Relaxed point defects in KAlTeO4 (Cmc21)

Each is one defect in a periodic cell, named by the atoms that it adds and removes. Nearby atoms may have rearranged, and its site needn't be the most stable one. Unless it was free, the lattice is the bulk crystal's, which may come from another functional.

One O vacancy (Al10K10O39Te10), relaxed in r2SCAN:
69
Lattice="2.7722 -8.2677 4.9572 -5.5444 0 9.9145 -5.5444 -16.5355 4.9572" pbc="T T T"
O -2.786 -8.932 3.899
O -1.38 -6.39 4.199
O 1.358 -6.389 4.205
Al -2.787 -7.372 4.673
K -2.797 -12.022 4.844
O -2.781 -3.23 4.759
Te -0.009 -9.802 5.412
Te -2.77 -1.535 5.437
O -5.537 -15.826 6.41
O -2.8 -7.561 6.399
O -4.149 -18.383 6.631
O -4.16 -10.172 6.644
O -1.382 -10.098 6.677
O 1.365 -10.111 6.673
Al -5.54 -17.404 7.156
O -2.793 -13.271 7.194
Al -2.809 -9.131 7.159
K -5.58 -12.752 7.296
K 0.006 -12.745 7.333
K -2.721 -4.514 7.341
Te -2.785 -14.961 7.879
Te -0.012 -6.732 7.896
O -5.531 -17.226 8.883
O -2.809 -8.963 8.888
O -4.158 -6.324 9.046
O -6.951 -14.681 9.149
O -4.151 -14.655 9.149
O -1.408 -14.64 9.135
O -1.377 -6.438 9.166
Al -2.786 -23.913 9.64
O -2.786 -19.737 9.644
Al -5.544 -15.656 9.64
K -2.791 -11.905 9.636
O -5.559 -11.472 9.638
Al -2.839 -7.37 9.612
K -5.54 -20.312 9.812
K -5.554 -3.85 9.855
Te -5.554 -9.786 10.339
Te -2.787 -18.068 10.385
O -2.872 -7.558 11.345
O -5.549 -15.838 11.364
O -4.178 -18.443 11.609
O -4.176 -10.161 11.596
O -6.922 -10.116 11.608
O -1.397 -10.104 11.633
O -6.959 -18.369 11.674
Al -5.522 -17.403 12.14
Al -2.816 -9.127 12.107
O -5.568 -21.576 12.17
O -8.312 -13.281 12.162
O -5.55 -5.023 12.168
K -5.611 -12.722 12.297
Te -2.781 -14.954 12.7
Te -8.317 -14.975 12.839
Te -5.553 -6.713 12.852
O -2.816 -8.946 13.834
O -5.509 -17.204 13.862
O -4.177 -14.558 13.993
O -9.701 -14.67 14.088
O -6.959 -14.682 14.114
O -8.319 -19.775 14.622
Al -5.492 -15.605 14.568
O -5.55 -11.495 14.646
K -5.543 -20.3 14.759
Te -8.331 -18.071 15.273
O -5.462 -15.783 16.303
O -6.949 -18.326 16.532
Al -5.535 -17.367 17.041
K -8.321 -20.999 17.237
